Relaxed point defects in CuGa3As2Se2 (P-4m2)

Each is one defect in a periodic cell, named by the atoms that it adds and removes. Nearby atoms may have rearranged, and its site needn't be the most stable one. Unless it was free, the lattice is the bulk crystal's, which may come from another functional.

One Se vacancy (As16Cu8Ga24Se15), relaxed in r2SCANh:
63
Lattice="7.9353 7.9353 0 0 15.8706 0 7.9353 7.9353 11.2802" pbc="T T T"
Cu 3.933 3.987 0.091
Cu 4.004 11.923 0.091
Cu 7.936 23.539 0.256
Se 1.882 3.961 1.342
Se 6.054 11.897 1.342
Se 1.976 7.933 1.386
Se 5.91 7.968 1.405
Se 1.98 11.925 1.405
Se 2.027 15.903 1.405
Se 5.961 15.869 1.386
Se 5.957 19.86 1.405
Ga 1.981 5.932 2.801
Ga 5.95 5.968 2.846
Ga 5.958 9.98 2.823
Ga 9.913 9.98 2.823
Ga 5.956 13.867 2.801
Ga 5.957 17.86 2.819
Ga 9.915 17.86 2.819
Ga 9.922 21.838 2.846
As 3.967 9.937 4.226
As 7.936 9.936 4.242
As 7.936 13.916 4.222
As 3.97 17.872 4.226
As 7.936 17.876 4.235
As 3.963 5.976 4.254
As 3.974 13.911 4.254
As 7.936 21.856 4.252
Ga 7.936 11.938 5.643
Ga 7.936 7.966 5.685
Ga 7.936 15.894 5.653
Ga 11.92 15.916 5.684
Ga 3.981 19.844 5.655
Ga 11.891 19.844 5.655
Ga 7.936 19.861 5.659
Ga 11.887 23.851 5.684
As 5.98 8.025 7.141
As 5.952 11.909 7.063
As 9.919 11.909 7.063
As 5.951 15.909 7.084
As 9.921 15.909 7.084
As 5.955 19.868 7.087
As 9.917 19.868 7.087
As 9.892 23.896 7.141
Ga 5.946 13.898 8.449
Ga 9.925 13.898 8.449
Ga 13.864 13.933 8.476
Ga 9.943 17.886 8.502
Ga 9.943 21.868 8.476
Ga 13.865 25.821 8.502
Ga 6.13 10.004 8.622
Ga 9.742 10.004 8.622
Se 7.936 13.678 9.878
Se 11.892 13.894 9.911
Se 7.936 17.803 9.933
Se 11.949 17.904 9.933
Se 7.936 21.841 9.896
Se 11.916 21.829 9.911
Se 11.858 25.839 9.933
Cu 7.936 11.1 10.017
Cu 7.936 15.741 11.257
Cu 11.87 15.905 11.26
Cu 7.936 19.825 11.275
Cu 11.937 23.841 11.26
